Relaxed crystal structures

Li2VOF5 (Imm2), relaxed in r2SCAN+rVV10:
{"group": "Imm2", "cell": {"a": 5.891, "b": 6.223, "c": 6.277}, "sites": [["Li", "4c", 0.2482, 0, 0], ["V", "2a", 0, 0, 0.5032], ["O", "2a", 0, 0, 0.7594], ["F", "2a", 0, 0, 0.1728], ["F", "4c", 0.2934, 0, 0.4513], ["F", "4d", 0, 0.2999, 0.4735]]}

AlVO4 (P2/c), relaxed in r2SCAN+rVV10:
{"group": "P2/c", "cell": {"a": 4.336, "b": 5.341, "c": 4.686, "beta": 90.01}, "sites": [["Al", "2f", 0.5, 0.6624, 0.25], ["V", "2e", 0, 0.1768, 0.25], ["O", "4g", 0.2285, 0.8812, 0.4262], ["O", "4g", 0.2673, 0.3801, 0.412]]}

AlVO4 (Cmm2), no spin, relaxed in r2SCAN+rVV10:
{"group": "Cmm2", "cell": {"a": 6.042, "b": 6.459, "c": 2.87}, "sites": [["Al", "2a", 0, 0, 0], ["V", "2b", 0, 0.5, 0.39], ["O", "4d", 0.2008, 0, 0.5047], ["O", "4e", 0, 0.3007, 0.0008]]}

CuVMoO6 (Cm), relaxed in r2SCAN+rVV10:
{"group": "Cm", "cell": {"a": 9.349, "b": 3.638, "c": 6.442, "beta": 112.56}, "sites": [["Cu", "2a", 0, 0, 0], ["V", "2a", 0.3052, 0.5, 0.3286], ["Mo", "2a", 0.6777, 0.5, 0.6334], ["O", "2a", 0.1585, 0.5, 0.0867], ["O", "2a", 0.837, 0.5, 0.884], ["O", "2a", 0.4712, 0.5, 0.2784], ["O", "2a", 0.5165, 0.5, 0.7119], ["O", "2a", 0.1836, 0.5, 0.5452], ["O", "2a", 0.7993, 0.5, 0.4156]]}

HgVAsO6 (P3), no spin, relaxed in r2SCAN+rVV10:
{"group": "P3", "cell": {"a": 4.939, "c": 4.865}, "sites": [["Hg", "1a", 0, 0, 0], ["V", "1b", "1/3", "2/3", 0.4868], ["As", "1c", "2/3", "1/3", 0.5467], ["O", "3d", 0.381, 0.011, 0.3161], ["O", "3d", 0.3887, 0.3886, 0.7368]]}

HgVAsO6 (P3), relaxed in r2SCAN+rVV10:
{"group": "P3", "cell": {"a": 4.939, "c": 4.865}, "sites": [["Hg", "1a", 0, 0, 0], ["V", "1b", "1/3", "2/3", 0.4868], ["As", "1c", "2/3", "1/3", 0.5467], ["O", "3d", 0.381, 0.011, 0.3161], ["O", "3d", 0.3888, 0.3886, 0.7368]]}

NaVTeO6 (P3), relaxed in r2SCAN+rVV10:
{"group": "P3", "cell": {"a": 5.067, "c": 4.99}, "sites": [["Na", "1a", 0, 0, 0], ["V", "1b", "1/3", "2/3", 0.4742], ["Te", "1c", "2/3", "1/3", 0.5329], ["O", "3d", 0.381, -0.0003, 0.2984], ["O", "3d", 0.3741, 0.3881, 0.7223]]}

InVO4 (P2/c), no spin, relaxed in r2SCAN+rVV10:
{"group": "P2/c", "cell": {"a": 4.73, "b": 5.602, "c": 4.932, "beta": 92.3}, "sites": [["In", "2f", 0.5, 0.7015, 0.25], ["V", "2e", 0, 0.1814, 0.25], ["O", "4g", 0.2112, 0.9043, 0.4568], ["O", "4g", 0.2486, 0.3782, 0.389]]}

AlVO4 (Cmm2), relaxed in r2SCAN+rVV10:
{"group": "Cmm2", "cell": {"a": 6.042, "b": 6.459, "c": 2.87}, "sites": [["Al", "2a", 0, 0, 0], ["V", "2b", 0, 0.5, 0.39], ["O", "4d", 0.2008, 0, 0.5046], ["O", "4e", 0, 0.3007, 0.0009]]}

AlVO4 (Pc), no spin, relaxed in r2SCAN+rVV10:
{"group": "Pc", "cell": {"a": 2.835, "b": 8.951, "c": 5.324, "beta": 122.11}, "sites": [["Al", "2a", 0, 0.1001, 0], ["V", "2a", 0.1077, 0.3586, 0.5361], ["O", "2a", 0.3037, 0.278, 0.313], ["O", "2a", 0.3079, 0.2256, 0.8077], ["O", "2a", 0.6844, 0.4744, 0.7074], ["O", "2a", 0.6925, 0.0275, 0.1937]]}

AlVO4 (Pc), relaxed in r2SCAN+rVV10:
{"group": "Pc", "cell": {"a": 2.835, "b": 8.95, "c": 5.324, "beta": 122.11}, "sites": [["Al", "2a", 0, 0.1001, 0], ["V", "2a", 0.1077, 0.3586, 0.5361], ["O", "2a", 0.3037, 0.278, 0.313], ["O", "2a", 0.3079, 0.2256, 0.8077], ["O", "2a", 0.6843, 0.4744, 0.7073], ["O", "2a", 0.6925, 0.0275, 0.1937]]}

InVO4 (Cmm2), no spin, relaxed in r2SCAN+rVV10:
{"group": "Cmm2", "cell": {"a": 6.24, "b": 6.918, "c": 3.242}, "sites": [["In", "2a", 0, 0, 0], ["V", "2b", 0, 0.5, 0.3515], ["O", "4d", 0.2214, 0, 0.503], ["O", "4e", 0, 0.3154, 0.012]]}
